Relaxed structures from a DFT study of the aqueous equilibrium [TiOCl3(OH)]²⁻ + Cl⁻ + H⁺ ⇌ [TiOCl4(H2O)]²⁻

They can include metastable forms and fragments. Learned potentials proposed many of the starting structures.

A dissolved species (4 Cl, 1 O and 1 Ti atoms, charge -2, singlet), relaxed in B3LYP-D4 in a continuum of water:
6
pbc="F F F"
Ti -0.055 -0.087 0.012
Cl 0.506 -0.089 -2.336
Cl -1.725 1.57 -0.524
Cl 2.218 -0.789 0.419
Cl -0.021 0.859 2.232
O -0.924 -1.465 0.197

A dissolved species with 12 outer waters (4 Cl, 24 H, 13 O and 1 Ti atoms, charge -2, singlet), relaxed in B3LYP-D4 in a continuum of water:
42
pbc="F F F"
Ti -1.087 0.625 0.351
Cl -0.052 1.02 -1.807
Cl -2.603 2.394 -0.178
Cl 1.081 -0.303 1.034
Cl -1.436 1.097 2.672
O -1.972 -0.722 0.095
O 1.918 3.462 -0.846
H 1.459 2.689 -1.226
H 2.226 3.145 0.038
O -2.036 -3.153 -3.379
H -1.139 -2.756 -3.236
H -1.865 -4.026 -3.763
O -0.818 -4.387 0.608
H -1.606 -4.049 0.099
H -0.922 -5.348 0.67
O 2.532 2.577 1.713
H 1.779 3.046 2.145
H 2.208 1.662 1.612
O 1.336 -3.152 -0.571
H 1.377 -2.332 -0.045
H 0.597 -3.664 -0.161
O -0.391 -2.723 2.824
H -0.558 -3.339 2.076
H 0.013 -1.943 2.403
O -0.335 4.736 0.151
H -1.052 4.104 -0.052
H 0.465 4.342 -0.276
O -0.122 5.658 4.745
H 0.027 5.019 4.007
H 0.767 5.913 5.031
O 0.399 -2.022 -2.853
H 0.257 -1.096 -2.571
H 0.744 -2.476 -2.038
O 0.259 3.866 2.679
H -0.311 3.076 2.769
H 0.007 4.248 1.798
O 2.204 -2.204 -4.936
H 3.087 -2.095 -4.553
H 1.588 -2.124 -4.169
O -2.832 -3.218 -0.731
H -2.6 -2.307 -0.443
H -2.593 -3.239 -1.689

A dissolved species with 12 outer waters (4 Cl, 24 H, 13 O and 1 Ti atoms, charge -2, singlet), relaxed in B3LYP-D4 in a continuum of water:
42
pbc="F F F"
Ti 1.354 2.421 0.468
Cl 3.102 1.741 -1.018
Cl 0.541 3.813 -1.312
Cl 2.841 1.662 2.254
Cl 0.549 4.02 1.998
O 0.229 1.21 0.452
O -2.139 -1.953 -0.586
H -2.884 -1.385 -0.288
H -1.458 -1.872 0.123
O -0.03 -1.462 1.171
H 0.705 -1.865 0.643
H 0.02 -0.51 0.931
O -0.929 0.168 -1.905
H -0.558 0.612 -1.111
H -1.357 -0.642 -1.534
O -4.03 -0.014 0.06
H -3.928 0.584 -0.727
H -4.982 -0.094 0.221
O -2.323 1.585 1.62
H -2.93 0.962 1.165
H -1.431 1.37 1.276
O -3.325 1.637 -1.994
H -3.095 2.424 -1.447
H -2.468 1.161 -2.091
O 4.052 -1.097 1.05
H 4.216 -1.589 1.869
H 3.701 -0.233 1.349
O 1.621 -0.726 -2.547
H 0.683 -0.446 -2.422
H 2.131 0.04 -2.221
O 2.054 -2.366 -0.37
H 2.793 -1.922 0.114
H 1.911 -1.816 -1.18
O 1.154 -0.829 3.632
H 1.638 -0.036 3.336
H 0.711 -1.143 2.812
O -2.552 3.663 -0.234
H -1.623 3.804 -0.502
H -2.493 3.009 0.503
O 2.686 -4.959 -1.026
H 3.36 -4.911 -1.72
H 2.482 -4.015 -0.811

A dissolved species with 12 outer waters (4 Cl, 26 H, 14 O and 1 Ti atoms, charge -2, singlet), relaxed in B3LYP-D4 in a continuum of water:
45
pbc="F F F"
Ti -1.631 -2.216 -0.466
Cl -0.076 -2.599 -2.294
Cl -3.024 -0.888 -1.962
Cl 0.13 -3.046 1.051
Cl -2.759 -1.212 1.445
O -2.499 -3.607 -0.536
O -0.309 0.036 -0.238
H -0.956 0.775 -0.172
H 0.152 0.206 -1.087
O 2.832 -0.487 2.915
H 3.52 -0.318 3.576
H 2.08 -0.927 3.391
O -2.072 2.864 -5.378
H -1.843 2.464 -4.506
H -2.195 3.806 -5.191
O 0.981 0.384 -2.761
H 1.884 0.435 -2.344
H 0.789 -0.569 -2.858
O 2.941 -1.556 0.347
H 3.017 -1.193 1.257
H 2.06 -1.979 0.344
O 1.204 1.366 1.651
H 0.768 0.807 0.963
H 1.85 0.772 2.097
O -1.818 2.373 -0.261
H -1.743 2.321 -1.241
H -2.765 2.279 -0.079
O -1.437 1.714 -2.947
H -1.973 0.911 -2.773
H -0.513 1.374 -2.918
O -0.955 0.713 3.33
H -0.231 1.075 2.77
H -1.533 0.238 2.7
O 3.341 0.501 -1.459
H 3.229 1.336 -0.948
H 3.198 -0.222 -0.801
O 2.87 2.809 0.033
H 2.336 3.443 -0.469
H 2.233 2.368 0.65
O -4.18 -4.381 1.542
H -3.601 -4.183 0.772
H -4.143 -3.56 2.058
O 0.539 -1.576 3.896
H 0.321 -2.085 3.089
H -0.022 -0.768 3.815

A dissolved species with 12 outer waters (4 Cl, 26 H, 14 O and 1 Ti atoms, charge -2, singlet), relaxed in B3LYP-D4 in a continuum of water:
45
pbc="F F F"
Ti 1.012 -0.577 -0.03
Cl 1.136 -0.133 -2.482
Cl -0.642 1.241 0.061
Cl 3.087 -1.772 -0.232
Cl 1.276 -0.452 2.32
O -0.051 -1.842 -0.109
O 2.566 1.549 -0.025
H 2.153 2.19 -0.623
H 3.454 1.35 -0.42
O -2.204 -2.251 -1.823
H -1.415 -2.165 -1.243
H -2.287 -1.358 -2.22
O 0.01 -4.594 0.27
H 0.016 -3.622 0.13
H -0.692 -4.732 0.923
O 0.094 3.145 2.568
H -0.169 2.609 1.793
H 1.072 3.016 2.611
O 2.815 2.561 2.514
H 2.768 2.218 1.587
H 2.781 1.754 3.051
O -3.014 0.142 3.181
H -2.588 -0.639 2.761
H -2.296 0.625 3.645
O -1.066 1.65 4.552
H -1.533 2.263 5.14
H -0.634 2.228 3.872
O -3.195 2.189 -4.568
H -2.746 1.592 -3.926
H -2.567 2.913 -4.708
O -2.008 0.435 -2.76
H -1.956 0.835 -1.87
H -1.063 0.283 -2.966
O 4.955 0.744 -1.065
H 4.729 0.791 -2.025
H 4.702 -0.165 -0.814
O -2.025 -2.171 1.95
H -1.291 -2.01 1.323
H -2.78 -2.417 1.367
O 3.973 0.848 -3.642
H 3.094 0.513 -3.371
H 4.322 0.168 -4.239
O -4.053 -2.722 0.121
H -4.298 -3.658 0.068
H -3.445 -2.571 -0.649
